Relaxed structures from a DFT study of SiH2I2 adsorbed on Ni/Si-terminated NiSi(111)

They can include metastable forms and reference structures, such as a clean host or a free molecule. Learned potentials proposed many of the starting structures, and made any amorphous part.

A slab (H2I2Ni42Si49), relaxed in rev-vdW-DF2 with the first 51 atoms held:
95
Lattice="12.2077 0 0 -3.6401 9.4845 0 0 0 27.5" pbc="T T F"
Si 10.925 0.632 6
Si 5.643 3.794 6
Si 0.36 6.955 6
Ni 10.224 2.833 6.214
Ni 4.942 5.995 6.214
Ni -0.341 9.156 6.214
Si 5.426 0.475 6.349
Si 0.144 3.637 6.349
Si 7.069 6.798 6.349
Si 1.746 1.488 6.425
Si 8.671 4.65 6.425
Si 3.389 7.811 6.425
Ni 3.874 2.291 6.56
Ni -1.409 5.453 6.56
Ni 5.516 8.614 6.56
Si 8.455 1.331 6.774
Si 3.172 4.492 6.774
Si -2.11 7.654 6.774
Ni 6.365 2.25 7.511
Ni 1.083 5.412 7.511
Ni 8.008 8.573 7.511
Ni -0.119 1.743 7.78
Ni 6.806 4.905 7.78
Ni 1.523 8.066 7.78
Si 9.998 2.662 8.517
Si 4.716 5.824 8.517
Si -0.567 8.985 8.517
Ni 2.372 1.702 8.731
Ni 9.297 4.863 8.731
Ni 4.015 8.025 8.731
Si 6.102 0.357 8.942
Si 4.499 2.505 8.866
Si 0.82 3.518 8.942
Si -0.783 5.667 8.866
Si 7.745 6.68 8.942
Si 6.142 8.828 8.866
Ni 8.229 1.16 9.077
Ni 2.947 4.321 9.077
Ni -2.336 7.483 9.077
Si 0.603 0.2 9.291
Si 7.528 3.361 9.291
Si 2.246 6.522 9.291
Ni 10.721 1.119 10.028
Ni 5.438 4.28 10.028
Ni 0.156 7.441 10.028
Ni 4.236 0.612 10.296
Ni -1.046 3.773 10.296
Ni 5.879 6.934 10.296
Si 2.147 1.531 11.033
Si 9.072 4.692 11.033
Si 3.789 7.854 11.033
Ni 8.363 6.886 11.235
Ni 6.71 0.567 11.267
Ni 1.43 3.725 11.251
Si 8.859 1.346 11.415
Si 3.578 4.508 11.413
Si -0.112 5.547 11.449
Si -1.7 7.678 11.412
Si 5.17 2.384 11.461
Si 6.801 8.692 11.465
Ni 7.312 3.167 11.585
Ni 2.024 6.324 11.581
Ni -3.255 9.472 11.557
Si -0.31 2.206 11.81
Si 6.609 5.387 11.792
Si 1.328 8.54 11.771
Ni 4.494 6.299 12.539
Ni 9.769 3.133 12.574
Ni -0.803 9.459 12.588
Ni 3.287 2.623 12.834
Ni -1.999 5.789 12.805
Ni 4.926 8.931 12.867
Si 1.275 3.435 13.634
Si 8.207 6.588 13.638
Si 6.53 0.259 13.662
Ni 5.732 2.508 13.685
Ni 0.456 5.656 13.685
Ni 7.381 8.815 13.668
Si 0.928 0.06 13.923
Si 2.591 6.348 13.937
Ni 1.14 8.158 13.945
Si 9.491 1.231 13.996
Si 7.857 3.204 13.958
Si 4.232 4.388 14.031
Ni 6.432 5.017 13.984
Si -1.071 7.53 14.01
Ni -0.524 1.894 14.099
Si 4.162 0.949 14.226
Si -1.141 4.147 14.195
Si 5.844 7.223 14.239
Si -0.531 2.149 16.304
I 3.578 0.865 16.669
I 10.199 4.332 16.771
H 0.696 2.662 16.991
H 11.008 1.197 17.247

A slab (H2I2Ni42Si49), relaxed in rev-vdW-DF2 with the first 51 atoms held:
95
Lattice="12.2077 0 0 -3.6401 9.4845 0 0 0 27.5" pbc="T T F"
Si 10.925 0.632 6
Si 5.643 3.794 6
Si 0.36 6.955 6
Ni 10.224 2.833 6.214
Ni 4.942 5.995 6.214
Ni -0.341 9.156 6.214
Si 5.426 0.475 6.349
Si 0.144 3.637 6.349
Si 7.069 6.798 6.349
Si 1.746 1.488 6.425
Si 8.671 4.65 6.425
Si 3.389 7.811 6.425
Ni 3.874 2.291 6.56
Ni -1.409 5.453 6.56
Ni 5.516 8.614 6.56
Si 8.455 1.331 6.774
Si 3.172 4.492 6.774
Si -2.11 7.654 6.774
Ni 6.365 2.25 7.511
Ni 1.083 5.412 7.511
Ni 8.008 8.573 7.511
Ni -0.119 1.743 7.78
Ni 6.806 4.905 7.78
Ni 1.523 8.066 7.78
Si 9.998 2.662 8.517
Si 4.716 5.824 8.517
Si -0.567 8.985 8.517
Ni 2.372 1.702 8.731
Ni 9.297 4.863 8.731
Ni 4.015 8.025 8.731
Si 6.102 0.357 8.942
Si 4.499 2.505 8.866
Si 0.82 3.518 8.942
Si -0.783 5.667 8.866
Si 7.745 6.68 8.942
Si 6.142 8.828 8.866
Ni 8.229 1.16 9.077
Ni 2.947 4.321 9.077
Ni -2.336 7.483 9.077
Si 0.603 0.2 9.291
Si 7.528 3.361 9.291
Si 2.246 6.522 9.291
Ni 10.721 1.119 10.028
Ni 5.438 4.28 10.028
Ni 0.156 7.441 10.028
Ni 4.236 0.612 10.296
Ni -1.046 3.773 10.296
Ni 5.879 6.934 10.296
Si 2.147 1.531 11.033
Si 9.072 4.692 11.033
Si 3.789 7.854 11.033
Ni 6.724 0.555 11.224
Ni 1.442 3.714 11.226
Ni 8.355 6.89 11.255
Si 8.86 1.352 11.408
Si 3.579 4.496 11.423
Si -1.706 7.662 11.415
Si 5.169 2.364 11.491
Si -0.106 5.523 11.492
Si 6.814 8.708 11.453
Ni 0.385 0.007 11.579
Ni 7.305 3.163 11.574
Ni 2.026 6.327 11.579
Si -0.317 2.228 11.796
Si 6.615 5.377 11.773
Si 1.327 8.547 11.798
Ni 9.771 3.136 12.546
Ni -0.791 9.457 12.534
Ni 4.466 6.291 12.559
Ni 4.934 8.948 12.826
Ni 3.284 2.607 12.863
Ni -1.986 5.768 12.855
Si 6.563 0.282 13.629
Si 1.271 3.461 13.632
Ni 5.729 2.514 13.718
Ni 0.431 5.685 13.726
Si 8.219 6.567 13.667
Ni 7.39 8.828 13.681
Si 0.953 0.041 13.934
Si 7.864 3.2 13.932
Si 9.509 1.23 14.025
Ni -0.489 1.855 13.988
Si 4.213 4.383 14.042
Ni 6.419 5.007 13.958
Si 2.564 6.353 13.957
Si -1.061 7.566 14.034
Ni 1.148 8.183 13.994
Si 5.862 7.235 14.119
Si 4.202 0.9 14.241
Si -1.092 4.062 14.263
H 7.497 9.303 16.815
I 4.729 7.598 16.911
I 8.6 6.293 17.398
Si 7.049 8.166 17.661
H 6.914 8.497 19.103

A slab (H2I2Ni42Si49), relaxed in rev-vdW-DF2 with the first 51 atoms held:
95
Lattice="12.2077 0 0 -3.6401 9.4845 0 0 0 27.5" pbc="T T F"
Si 10.925 0.632 6
Si 5.643 3.794 6
Si 0.36 6.955 6
Ni 10.224 2.833 6.214
Ni 4.942 5.995 6.214
Ni -0.341 9.156 6.214
Si 5.426 0.475 6.349
Si 0.144 3.637 6.349
Si 7.069 6.798 6.349
Si 1.746 1.488 6.425
Si 8.671 4.65 6.425
Si 3.389 7.811 6.425
Ni 3.874 2.291 6.56
Ni -1.409 5.453 6.56
Ni 5.516 8.614 6.56
Si 8.455 1.331 6.774
Si 3.172 4.492 6.774
Si -2.11 7.654 6.774
Ni 6.365 2.25 7.511
Ni 1.083 5.412 7.511
Ni 8.008 8.573 7.511
Ni -0.119 1.743 7.78
Ni 6.806 4.905 7.78
Ni 1.523 8.066 7.78
Si 9.998 2.662 8.517
Si 4.716 5.824 8.517
Si -0.567 8.985 8.517
Ni 2.372 1.702 8.731
Ni 9.297 4.863 8.731
Ni 4.015 8.025 8.731
Si 6.102 0.357 8.942
Si 4.499 2.505 8.866
Si 0.82 3.518 8.942
Si -0.783 5.667 8.866
Si 7.745 6.68 8.942
Si 6.142 8.828 8.866
Ni 8.229 1.16 9.077
Ni 2.947 4.321 9.077
Ni -2.336 7.483 9.077
Si 0.603 0.2 9.291
Si 7.528 3.361 9.291
Si 2.246 6.522 9.291
Ni 10.721 1.119 10.028
Ni 5.438 4.28 10.028
Ni 0.156 7.441 10.028
Ni 4.236 0.612 10.296
Ni -1.046 3.773 10.296
Ni 5.879 6.934 10.296
Si 2.147 1.531 11.033
Si 9.072 4.692 11.033
Si 3.789 7.854 11.033
Ni 6.725 0.554 11.228
Ni 1.442 3.715 11.227
Ni 8.355 6.887 11.253
Si 8.86 1.35 11.41
Si 3.579 4.497 11.421
Si -1.706 7.661 11.416
Si 5.169 2.364 11.488
Si -0.108 5.524 11.49
Si 6.814 8.706 11.455
Ni 0.386 0.005 11.574
Ni 7.305 3.163 11.573
Ni 2.024 6.326 11.575
Si -0.317 2.226 11.796
Si 6.614 5.379 11.781
Si 1.327 8.545 11.797
Ni 9.769 3.135 12.546
Ni -0.791 9.456 12.534
Ni 4.47 6.292 12.555
Ni 4.934 8.947 12.833
Ni 3.286 2.607 12.861
Ni -1.988 5.768 12.855
Si 6.56 0.28 13.633
Si 1.273 3.455 13.634
Ni 5.728 2.513 13.715
Ni 0.432 5.682 13.723
Si 8.219 6.572 13.671
Ni 7.389 8.833 13.675
Si 0.95 0.039 13.931
Si 7.862 3.197 13.931
Si 2.565 6.349 13.949
Si 9.512 1.229 14.033
Ni -0.489 1.854 13.988
Si 4.21 4.387 14.037
Ni 6.419 5.009 13.974
Si -1.063 7.565 14.037
Ni 1.148 8.181 13.993
Si 5.864 7.236 14.128
Si 4.2 0.899 14.241
Si -1.088 4.06 14.25
H 6.337 4.803 16.8
I 4.764 7.616 16.979
I 8.779 6.883 17.346
Si 6.525 5.991 17.677
H 6.287 5.737 19.123
